Relaxed structures: Hf2PtAu

Films of Hf2PtAu were cut with (001), (010) or (100) faces. Each has the bulk's composition, and bare surfaces. Indices refer to the conventional cell of the ordered crystal (P21/m). The in-plane lattice was held at the bulk's, and all atoms relaxed.

Hf2PtAu (P21/m), relaxed in PBEsol:
{"group": "P2_1/m", "cell": {"a": 5.514, "b": 4.338, "c": 6.789, "beta": 111.41}, "sites": [["Au", "2e", 0.3125, 0.25, 0.2105], ["Hf", "2e", 0.1956, 0.75, 0.4252], ["Hf", "2e", 0.2294, 0.75, 0.9183], ["Pt", "2e", 0.331, 0.25, 0.7013]]}

The (001) surface of Hf2PtAu (P21/m), 12.6 Å film, relaxed in r2SCAN:
16
Lattice="5.5042 0 0 0 4.3193 0 0 0 24.5701" pbc="T T F"
Hf 3.839 1.08 6.534
Au 1.014 1.08 7.136
Pt 2.902 3.239 7.702
Hf 5.473 3.239 8.555
Hf 2.855 1.08 9.524
Pt 5.418 1.08 10.386
Au 1.731 3.239 10.937
Hf 4.407 3.239 11.768
Hf 1.574 1.08 12.802
Au 4.25 1.08 13.633
Pt 0.563 3.239 14.184
Hf 3.126 3.239 15.046
Hf 0.508 1.08 16.015
Pt 3.079 1.08 16.868
Au 4.967 3.239 17.434
Hf 2.141 3.239 18.036

The (001) surface of Hf2PtAu (P21/m), 12.6 Å film, relaxed in PBEsol:
16
Lattice="5.514 0 0 0 4.3375 0 0 0 24.5701" pbc="T T F"
Hf 3.92 1.084 6.677
Au 1.095 1.084 7.253
Pt 2.948 3.253 7.811
Hf 0.012 3.253 8.624
Hf 2.91 1.084 9.597
Pt 5.478 1.084 10.427
Au 1.743 3.253 10.965
Hf 4.427 3.253 11.773
Hf 1.564 1.084 12.797
Au 4.249 1.084 13.605
Pt 0.513 3.253 14.143
Hf 3.081 3.253 14.973
Hf 0.465 1.084 15.947
Pt 3.043 1.084 16.76
Au 4.897 3.253 17.317
Hf 2.071 3.253 17.893

The (010) surface of Hf2PtAu (P21/m), 8.7 Å film, relaxed in r2SCAN:
16
Lattice="6.8805 0.1612 0 -1.9539 5.1469 0 0 0 19.5169" pbc="T T F"
Hf 2.499 1.243 6.53
Au 4.157 3.755 6.506
Pt 0.605 3.59 6.636
Hf 5.93 1.416 6.817
Hf 2.314 4.257 8.501
Pt 4.051 1.793 8.671
Hf -0.995 3.994 8.706
Au 1.007 1.609 8.77
Au 3.92 3.7 10.747
Hf 5.922 1.314 10.811
Pt 0.876 3.515 10.845
Hf 2.613 1.051 11.016
Hf -1.004 3.892 12.7
Pt 4.321 1.718 12.881
Au 0.77 1.553 13.011
Hf 2.428 4.065 12.987

The (010) surface of Hf2PtAu (P21/m), 8.7 Å film, relaxed in PBEsol:
16
Lattice="6.7886 0.0235 0 -2.0303 5.1267 0 0 0 19.5169" pbc="T T F"
Hf 2.416 1.141 6.518
Au 4.035 3.607 6.485
Pt 0.549 3.51 6.624
Hf 5.795 1.274 6.773
Hf 2.23 4.179 8.515
Pt 3.953 1.708 8.669
Hf -1.039 3.956 8.697
Au 0.945 1.575 8.758
Hf 5.797 1.194 10.82
Pt 0.806 3.442 10.847
Au 3.813 3.575 10.759
Hf 2.528 0.971 11.002
Hf -1.037 3.876 12.744
Pt 4.209 1.64 12.893
Au 0.724 1.543 13.032
Hf 2.342 4.009 12.999

The (100) surface of Hf2PtAu (P21/m), 10.2 Å film, relaxed in r2SCAN:
16
Lattice="4.3193 0 0 0 6.88 0 0 0 21.251" pbc="T T F"
Hf 3.239 2.41 6.658
Hf 3.239 5.724 6.718
Au 1.08 0.654 6.967
Pt 1.08 4.051 7.193
Pt 3.239 0.646 8.885
Au 3.239 3.917 9.068
Hf 1.08 5.779 9.408
Hf 1.08 2.232 9.599
Hf 3.239 0.497 11.652
Hf 3.239 3.83 11.843
Au 1.08 5.692 12.183
Pt 1.08 2.082 12.366
Pt 3.239 5.558 14.058
Au 3.239 2.075 14.284
Hf 1.08 3.885 14.533
Hf 1.08 0.319 14.593

The (100) surface of Hf2PtAu (P21/m), 10.2 Å film, relaxed in PBEsol:
16
Lattice="4.3375 0 0 0 6.7886 0 0 0 21.251" pbc="T T F"
Hf 3.253 2.396 6.681
Hf 3.253 5.672 6.751
Au 1.084 0.672 7.007
Pt 1.084 4.012 7.226
Pt 3.253 0.66 8.887
Au 3.253 3.888 9.067
Hf 1.084 5.726 9.417
Hf 1.084 2.227 9.622
Hf 3.253 0.465 11.63
Hf 3.253 3.755 11.834
Au 1.084 5.593 12.184
Pt 1.084 2.032 12.364
Pt 3.253 5.469 14.025
Au 3.253 2.02 14.244
Hf 1.084 3.809 14.5
Hf 1.084 0.297 14.57
